Relaxed structures from a DFT study of NH2 adsorbed on Si(100)-(2×1), with one H on each dimer atom

They can include metastable forms and reference structures, such as a clean host or a free molecule. Learned potentials proposed many of the starting structures, and made any amorphous part.

A slab (H26NSi56, net moment 1 μB), relaxed in r2SCAN+rVV10 with the first 32 atoms held:
83
Lattice="10.8715 0 0 0 10.8715 0 0 0 27" pbc="T T F"
H 0.806 0.806 5.006
H 6.239 0.804 5
H 1.912 1.912 5.006
H 7.35 1.914 5
H 3.524 3.524 5.006
H 8.957 3.522 5
H 4.63 4.63 5.006
H 10.068 4.632 5
H 0.804 6.239 5
H 6.242 6.242 5.006
H 7.348 7.348 5.006
H 1.914 7.35 5
H 3.522 8.957 5
H 8.959 8.959 5.006
H 4.632 10.068 5
H 10.066 10.066 5.006
Si 0 0 5.928
Si 5.436 0 5.928
Si 2.718 2.718 5.928
Si 8.154 2.718 5.928
Si 0 5.436 5.928
Si 5.436 5.436 5.928
Si 2.718 8.154 5.928
Si 8.154 8.154 5.928
Si 4.077 1.359 7.287
Si 9.513 1.359 7.287
Si 1.359 4.077 7.287
Si 6.795 4.077 7.287
Si 4.077 6.795 7.287
Si 9.513 6.795 7.287
Si 1.359 9.513 7.287
Si 6.795 9.513 7.287
Si 8.13 0.025 8.643
Si 5.461 2.693 8.644
Si 10.868 2.735 8.644
Si 8.164 5.419 8.643
Si 2.692 5.462 8.646
Si 0.022 8.132 8.643
Si 5.419 8.158 8.644
Si 2.735 10.862 8.643
Si 4.077 4.077 9.916
Si 9.511 9.514 9.918
Si 1.383 1.379 9.956
Si 9.522 4.085 10.044
Si 6.775 6.771 9.956
Si 4.069 9.504 10.045
Si 6.794 1.36 10.085
Si 1.355 6.799 10.087
Si 0.001 0.006 11.235
Si 8.148 8.153 11.235
Si 2.756 2.751 11.288
Si 5.403 5.399 11.288
Si 8.185 2.733 11.447
Si 5.421 10.841 11.447
Si 10.847 5.437 11.466
Si 2.717 8.179 11.466
Si 9.585 1.295 12.712
Si 4.023 1.39 12.727
Si 1.405 4.027 12.726
Si 6.764 4.131 12.727
Si 4.126 6.75 12.727
Si 9.434 6.88 12.73
Si 6.859 9.44 12.712
Si 1.274 9.592 12.73
Si 2.205 0.508 13.948
Si 0.501 2.215 13.94
Si 7.647 5.948 13.948
Si 5.939 7.653 13.94
Si 10.341 8.684 13.943
Si 8.641 10.384 13.919
Si 5.455 2.7 14.005
Si 2.759 5.395 14.068
H 6.279 1.875 14.943
H 3.652 4.502 14.889
N 1.722 6.43 14.986
H 2.572 0.13 15.347
H 0.12 2.585 15.337
H 8.025 5.581 15.346
H 5.57 8.034 15.337
H 8.267 10.758 15.316
H 10.646 8.38 15.371
H 0.946 6.034 15.496
H 2.116 7.203 15.502

A slab (H26NSi56, net moment 1 μB), relaxed in r2SCAN+rVV10 with the first 32 atoms held:
83
Lattice="10.8715 0 0 0 10.8715 0 0 0 27" pbc="T T F"
H 0.806 0.806 5.006
H 6.239 0.804 5
H 1.912 1.912 5.006
H 7.35 1.914 5
H 3.524 3.524 5.006
H 8.957 3.522 5
H 4.63 4.63 5.006
H 10.068 4.632 5
H 0.804 6.239 5
H 6.242 6.242 5.006
H 7.348 7.348 5.006
H 1.914 7.35 5
H 3.522 8.957 5
H 8.959 8.959 5.006
H 4.632 10.068 5
H 10.066 10.066 5.006
Si 0 0 5.928
Si 5.436 0 5.928
Si 2.718 2.718 5.928
Si 8.154 2.718 5.928
Si 0 5.436 5.928
Si 5.436 5.436 5.928
Si 2.718 8.154 5.928
Si 8.154 8.154 5.928
Si 4.077 1.359 7.287
Si 9.513 1.359 7.287
Si 1.359 4.077 7.287
Si 6.795 4.077 7.287
Si 4.077 6.795 7.287
Si 9.513 6.795 7.287
Si 1.359 9.513 7.287
Si 6.795 9.513 7.287
Si 8.13 0.025 8.645
Si 5.459 2.695 8.643
Si 10.856 2.724 8.644
Si 8.17 5.431 8.642
Si 2.695 5.459 8.643
Si 0.026 8.128 8.646
Si 5.429 8.17 8.644
Si 2.723 10.855 8.642
Si 4.078 4.077 9.916
Si 9.512 9.513 9.917
Si 1.335 1.333 9.96
Si 9.518 4.084 10.041
Si 6.82 6.819 9.958
Si 4.07 9.508 10.042
Si 6.794 1.36 10.085
Si 1.361 6.791 10.087
Si 2.714 2.714 11.232
Si 5.44 5.44 11.232
Si 8.198 8.185 11.294
Si 10.838 10.827 11.296
Si 8.161 2.755 11.448
Si 5.399 10.866 11.448
Si 10.861 5.415 11.461
Si 2.739 8.162 11.461
Si 9.577 1.338 12.719
Si 3.995 1.43 12.718
Si 1.436 4.001 12.719
Si 6.726 4.16 12.719
Si 4.154 6.718 12.721
Si 9.478 6.852 12.748
Si 6.818 9.45 12.716
Si 1.313 9.557 12.75
Si 4.939 3.216 13.928
Si 3.236 4.918 13.934
Si 7.655 5.945 13.945
Si 5.939 7.641 13.95
Si 8.134 0.02 13.971
Si 2.216 0.503 13.956
Si 0.516 2.216 13.952
Si 0.13 8.044 14.117
H 1.121 7.001 14.522
H 7.344 0.809 14.967
H 0.137 2.598 15.345
H 5.311 2.843 15.325
H 2.875 5.278 15.336
H 8.008 5.561 15.346
H 5.561 8.017 15.345
H 2.607 0.15 15.352
N 10.473 8.735 15.605
H 9.773 9.466 15.59
H 10.333 8.122 16.395
